Relaxed crystal structures

YPt2B (P6222), relaxed in PBE:
{"group": "P6_222", "cell": {"a": 5.348, "c": 7.992}, "sites": [["Y", "3c", 0.5, 0, 0], ["Pt", "6i", 0.1526, 0.3052, 0], ["B", "3d", 0.5, 0, 0.5]]}

YPt2Si2 (P4/nmm), relaxed in PBE:
{"group": "P4/nmm", "origin": 2, "cell": {"a": 4.201, "c": 9.873}, "sites": [["Y", "2c", 0.25, 0.25, 0.7464], ["Pt", "2a", 0.75, 0.25, 0], ["Pt", "2c", 0.25, 0.25, 0.3763], ["Si", "2b", 0.75, 0.25, 0.5], ["Si", "2c", 0.25, 0.25, 0.1338]]}

YIrPtSi2 (P4/nmm), relaxed in PBE:
{"group": "P4/nmm", "origin": 2, "cell": {"a": 4.136, "c": 9.954}, "sites": [["Y", "2c", 0.25, 0.25, 0.748], ["Ir", "2a", 0.75, 0.25, 0], ["Pt", "2c", 0.25, 0.25, 0.3708], ["Si", "2b", 0.75, 0.25, 0.5], ["Si", "2c", 0.25, 0.25, 0.1284]]}

YIr2B (P6222), relaxed in PBE:
{"group": "P6_222", "cell": {"a": 5.423, "c": 7.485}, "sites": [["Y", "3c", 0.5, 0, 0], ["Ir", "6i", 0.1424, 0.2848, 0], ["B", "3d", 0.5, 0, 0.5]]}

YIr2B2 (Fddd), relaxed in PBE:
{"group": "Fddd", "origin": 2, "cell": {"a": 5.825, "b": 9.313, "c": 10.86}, "sites": [["Y", "8a", 0.125, 0.125, 0.125], ["Ir", "16g", 0.125, 0.125, 0.4975], ["B", "16f", 0.125, 0.444, 0.125]]}

YOsIrB2 (F222), relaxed in PBE:
{"group": "F222", "cell": {"a": 6.439, "b": 9.067, "c": 10.116}, "sites": [["Y", "4a", 0, 0, 0], ["Y", "4c", 0.25, 0.25, 0.25], ["Ir", "8g", 0, 0, 0.3647], ["Os", "8h", 0.25, 0.25, 0.614], ["B", "8f", 0, 0.3082, 0], ["B", "8i", 0.25, 0.569, 0.25]]}

YOsIrB2 (Fdd2), relaxed in PBE:
{"group": "Fdd2", "cell": {"a": 6.446, "b": 9.063, "c": 10.102}, "sites": [["Y", "8a", 0, 0, 0], ["Ir", "8a", 0, 0, 0.369], ["Os", "8a", 0, 0, 0.6404], ["B", "16b", 0.0016, 0.3138, 0.0064]]}

YRuIrB2 (F222), relaxed in PBE:
{"group": "F222", "cell": {"a": 6.387, "b": 9.056, "c": 10.074}, "sites": [["Y", "4a", 0, 0, 0], ["Y", "4c", 0.25, 0.25, 0.25], ["Ir", "8g", 0, 0, 0.3646], ["Ru", "8h", 0.25, 0.25, 0.6142], ["B", "8f", 0, 0.3112, 0], ["B", "8i", 0.25, 0.5682, 0.25]]}

YCoIrB2 (F222), relaxed in PBE:
{"group": "F222", "cell": {"a": 5.813, "b": 8.959, "c": 10.334}, "sites": [["Y", "4a", 0, 0, 0], ["Y", "4c", 0.25, 0.25, 0.25], ["Ir", "8g", 0, 0, 0.3711], ["Co", "8h", 0.25, 0.25, 0.6219], ["B", "8f", 0, 0.3081, 0], ["B", "8i", 0.25, 0.5798, 0.25]]}

Y2ReIr3B4 (C2), relaxed in PBE:
{"group": "C2", "cell": {"a": 6.44, "b": 10.173, "c": 5.569, "beta": 125.45}, "sites": [["Y", "2a", 0, 0, 0], ["Y", "2b", 0, 0.2535, 0.5], ["Ir", "2a", 0, 0.3677, 0], ["Ir", "2a", 0, 0.6381, 0], ["Re", "2b", 0, 0.6112, 0.5], ["Ir", "2b", 0, 0.8823, 0.5], ["B", "4c", 0.6999, 0.0032, 0.3794], ["B", "4c", 0.6933, 0.2436, 0.8663]]}

Y2Ir5B2 (R-3m), relaxed in PBE:
{"group": "R-3m", "cell": {"a": 5.457, "c": 31.782}, "sites": [["Y", "6c", 0, 0, 0.0497], ["Y", "6c", 0, 0, 0.1516], ["Ir", "3b", 0, 0, 0.5], ["Ir", "9e", 0.5, 0, 0], ["Ir", "18h", 0.4978, 0.5022, 0.0963], ["B", "6c", 0, 0, 0.2838], ["B", "6c", 0, 0, 0.3825]]}

Y2OsIr3B4 (C2), relaxed in PBE:
{"group": "C2", "cell": {"a": 6.219, "b": 10.356, "c": 5.521, "beta": 123.91}, "sites": [["Y", "2a", 0, 0, 0], ["Y", "2b", 0, 0.2511, 0.5], ["Ir", "2a", 0, 0.3682, 0], ["Ir", "2a", 0, 0.6337, 0], ["Os", "2b", 0, 0.6141, 0.5], ["Ir", "2b", 0, 0.8801, 0.5], ["B", "4c", 0.6939, 0.0027, 0.3731], ["B", "4c", 0.6918, 0.2434, 0.8633]]}

Y4Ru5Ir3B8 (C2), relaxed in PBE:
{"group": "C2", "cell": {"a": 6.45, "b": 9.982, "c": 9.023, "beta": 89.81}, "sites": [["Y", "2a", 0, -0.0025, 0], ["Y", "2b", 0, 0.5, 0.5], ["Y", "4c", 0.2481, 0.2483, 0.2521], ["Ir", "2a", 0, 0.3636, 0], ["Ir", "2a", 0, 0.6361, 0], ["Ir", "2b", 0, 0.8634, 0.5], ["Ru", "2b", 0, 0.1349, 0.5], ["Ru", "4c", 0.2498, 0.6127, 0.2493], ["Ru", "4c", 0.251, 0.8855, 0.2514], ["B", "4c", 0.0011, 0.0007, 0.3121], ["B", "4c", 0, 0.4994, 0.8102], ["B", "4c", 0.2504, 0.2478, 0.5649], ["B", "4c", 0.25, 0.2496, 0.9321]]}

YIr2BeB (F222), relaxed in PBE:
{"group": "F222", "cell": {"a": 5.472, "b": 9.485, "c": 11.891}, "sites": [["Y", "4a", 0, 0, 0], ["Y", "4c", 0.25, 0.25, 0.25], ["Ir", "8g", 0, 0, 0.3681], ["Ir", "8h", 0.25, 0.25, 0.6344], ["Be", "8f", 0, 0.321, 0], ["B", "8i", 0.25, 0.5763, 0.25]]}

YIr2BeB (Fdd2), relaxed in PBE:
{"group": "Fdd2", "cell": {"a": 5.583, "b": 11.632, "c": 9.458}, "sites": [["Y", "8a", 0, 0, 0], ["Be", "8a", 0, 0, 0.3225], ["B", "8a", 0, 0, 0.6805], ["Ir", "16b", 0.0182, 0.377, 0.0068]]}
